Relaxed surfaces of Nb2SiP2 (Pmmn)

Miller indices refer to the conventional cell with roughly a = 3.4 Å, b = 3.4 Å, c = 13.4 Å. A slab's termination, or an adsorbate's site, needn't be the most stable one. Unless it was free, the lattice is the bulk crystal's, which may come from another functional.

A (001) slab (4 Nb, 4 P and 2 Si atoms), relaxed in RPBE:
10
Lattice="3.4174 0 0 0 3.4148 0 0 0 26.6836" pbc="T T F"
P 2.563 2.561 7.467
Nb 0.854 0.854 8.383
P 2.563 0.854 10.288
Nb 0.854 2.561 11.273
Si 0.854 0.854 13.341
Si 2.563 2.561 13.342
Nb 2.563 0.854 15.41
P 0.854 2.561 16.396
Nb 2.563 2.561 18.301
P 0.854 0.854 19.217

A (001) slab with H added as an adsorbate (1 H, 16 Nb, 16 P and 8 Si atoms), relaxed in RPBE with the first 24 atoms held:
41
Lattice="-6.8348 0 0 -3.4174 -6.8297 0 0 0 26.6836" pbc="T T F"
P -7.689 -4.269 6.217
P -4.272 -4.269 6.217
P -4.272 -0.854 6.217
P -0.854 -0.854 6.217
Nb -9.398 -5.976 7.133
Nb -5.98 -5.976 7.133
Nb -5.98 -2.561 7.133
Nb -2.563 -2.561 7.133
P -7.689 -5.976 9.038
P -4.272 -5.976 9.038
P -7.689 -2.561 9.038
P -4.272 -2.561 9.038
Nb -5.98 -4.269 10.023
Nb -2.563 -4.269 10.023
Nb -5.98 -0.854 10.023
Nb -2.563 -0.854 10.023
Si -9.398 -5.976 12.091
Si -5.98 -5.976 12.091
Si -7.689 -4.269 12.092
Si -4.272 -4.269 12.092
Si -5.98 -2.561 12.091
Si -2.563 -2.561 12.091
Si -4.272 -0.854 12.092
Si -0.854 -0.854 12.092
Nb -7.694 -5.975 14.162
Nb -4.268 -5.975 14.162
Nb -7.69 -2.56 14.162
Nb -4.272 -2.56 14.162
P -5.981 -4.267 15.127
P -2.564 -4.263 15.146
P -5.981 -0.857 15.146
P -2.563 -0.853 15.127
Nb -7.653 -4.234 17.032
Nb -4.309 -4.235 17.032
Nb -4.236 -0.885 17.031
Nb -0.891 -0.884 17.031
P -9.398 -5.974 17.915
P -5.981 -5.975 17.952
P -2.564 -2.597 17.98
P -5.981 -2.522 17.981
H -9.397 -5.975 19.341
